Relaxed point defects in HfGe (Fm-3m)

Each is one defect in a periodic cell, named by the atoms that it adds and removes. Nearby atoms may have rearranged, and its site needn't be the most stable one. Unless it was free, the lattice is the bulk crystal's, which may come from another functional.

One Ge vacancy (Ge26Hf27), relaxed in r2SCAN:
53
Lattice="-8.125 0 8.125 0 -8.125 8.125 16.2501 16.2501 -16.2501" pbc="T T T"
Hf 10.833 10.833 -10.793
Hf 13.535 13.535 -10.84
Ge 8.125 8.125 -8.125
Hf 10.833 8.129 -8.121
Ge 13.542 8.125 -8.125
Hf 8.129 10.833 -8.121
Ge 10.833 10.833 -8.139
Ge 8.125 13.542 -8.125
Hf 10.833 5.457 -5.417
Hf 8.129 8.129 -5.417
Ge 10.833 8.111 -5.417
Hf 5.457 10.833 -5.417
Ge 8.111 10.833 -5.417
Ge 2.708 2.708 -2.694
Ge 5.417 5.417 -2.708
Hf 8.132 5.41 -2.715
Ge 10.833 5.407 -2.718
Hf 5.41 8.132 -2.715
Ge 8.125 8.125 -2.708
Ge 5.407 10.833 -2.718
Hf 0.007 0.007 0.007
Ge 2.708 0.01 0.01
Hf 5.41 0.007 0.007
Ge 0.01 2.708 0.01
Hf 2.708 2.708 -0.04
Ge 5.407 2.708 0.01
Hf 0.007 5.41 0.007
Ge 2.708 5.407 0.01
Hf 5.41 5.41 0.007
Ge 2.708 -2.694 2.708
Ge 0.01 0.01 2.708
Hf 2.708 -0.04 2.708
Ge 5.407 0.01 2.708
Ge -2.694 2.708 2.708
Hf -0.04 2.708 2.708
Ge 0.01 5.407 2.708
Ge 5.407 5.407 2.708
Ge 0 -2.708 5.417
Hf 2.708 -2.712 5.413
Ge -2.708 0 5.417
Hf 0.007 0.007 5.41
Ge 2.708 0.01 5.407
Hf -2.712 2.708 5.413
Ge 0.01 2.708 5.407
Hf -2.712 -5.417 8.129
Hf -5.417 -2.712 8.129
Ge -2.708 -2.708 8.125
Hf -2.712 -8.121 10.833
Hf -5.417 -5.417 10.833
Hf -8.121 -2.712 10.833
Hf -2.712 -2.712 10.833
Hf -5.417 -8.121 13.538
Hf -8.121 -5.417 13.538
